Relaxed surfaces of CsO (Immm)

Miller indices refer to the conventional cell with roughly a = 4.3 Å, b = 6.4 Å, c = 7.5 Å. A slab's termination, or an adsorbate's site, needn't be the most stable one. Unless it was free, the lattice is the bulk crystal's, which may come from another functional.

A (011) slab (6 Cs and 6 O atoms), relaxed in r2SCAN:
12
Lattice="4.3145 0 0 2.1572 4.9674 0 0 0 28.6095" pbc="T T F"
Cs 2.157 0.746 8.14
O 4.314 2.616 8.868
O 4.314 1.548 9.919
Cs 2.157 3.507 10.608
Cs 4.314 1.455 13.1
O 2.157 3.354 13.737
O 2.157 2.379 14.873
Cs 4.314 4.279 15.51
Cs 2.157 2.226 18.001
O 4.314 4.186 18.69
O 4.314 3.118 19.742
Cs 4.314 0.02 20.469

A (001) slab (8 Cs and 8 O atoms), relaxed in r2SCAN:
16
Lattice="4.3145 0 0 0 6.4606 0 0 0 31.4123" pbc="T T F"
Cs 0 0 8.517
O 2.157 0.745 10.168
O 2.157 5.715 10.168
Cs 2.157 3.23 11.653
Cs 0 0 12.155
O 0 2.484 13.663
O 0 3.977 13.663
Cs 2.157 3.23 15.417
Cs 0 0 15.995
O 2.157 0.746 17.749
O 2.157 5.714 17.749
Cs 2.157 3.23 19.258
Cs 0 0 19.76
O 0 2.485 21.245
O 0 3.976 21.245
Cs 2.157 3.23 22.895

A (031) slab (14 Cs and 14 O atoms), relaxed in r2SCAN with the first 12 atoms held:
28
Lattice="4.3145 0 0 2.1572 11.7727 0 0 0 30.2447" pbc="T T F"
O 2.157 3.834 12.332
Cs 4.314 1.844 12.542
Cs 4.314 5.413 13.561
O 2.157 3.423 13.771
O 2.157 11.092 14.403
Cs 4.314 9.102 14.613
Cs 2.157 0.898 15.632
O 2.157 10.681 15.842
O 4.314 6.577 16.474
Cs 2.157 4.587 16.684
Cs 2.157 8.156 17.702
O 4.314 6.166 17.913
O 4.314 0.721 8.295
Cs 4.314 10.521 8.359
Cs 2.157 2.259 9.277
O 4.314 0.336 9.739
O 4.314 8.325 10.305
Cs 2.157 6.349 10.392
Cs 2.157 9.854 11.578
O 4.314 7.745 11.682
O 2.157 2.255 18.563
Cs 4.314 0.146 18.667
O 2.157 1.675 19.939
Cs 4.314 3.651 19.853
O 2.157 9.664 20.506
Cs 4.314 7.741 20.968
O 2.157 9.279 21.95
Cs 4.314 11.252 21.885

A (013) slab (14 Cs and 14 O atoms), relaxed in r2SCAN with the first 16 atoms held:
28
Lattice="4.3145 0 0 2.1572 10.3998 0 0 0 33.9042" pbc="T T F"
O 4.314 2.313 12.535
Cs 4.314 6.716 12.879
Cs 2.157 3.684 13.993
O 2.157 8.087 14.336
O 2.157 6.692 14.879
Cs 4.314 0.696 15.223
Cs 4.314 8.063 16.337
O 2.157 2.067 16.681
O 2.157 0.672 17.224
Cs 2.157 5.075 17.567
Cs 4.314 2.043 18.681
O 4.314 6.446 19.025
O 4.314 5.051 19.568
Cs 4.314 9.455 19.911
Cs 2.157 6.422 21.026
O 4.314 0.426 21.369
Cs 2.157 8.751 8.414
O 4.314 10.029 9.777
O 4.314 8.595 10.206
Cs 2.157 2.516 10.532
Cs 2.157 9.823 11.815
O 4.314 3.737 12.082
O 2.157 9.401 21.822
Cs 4.314 3.315 22.089
Cs 2.157 0.223 23.372
O 2.157 4.544 23.698
O 2.157 3.109 24.127
Cs 4.314 4.387 25.49
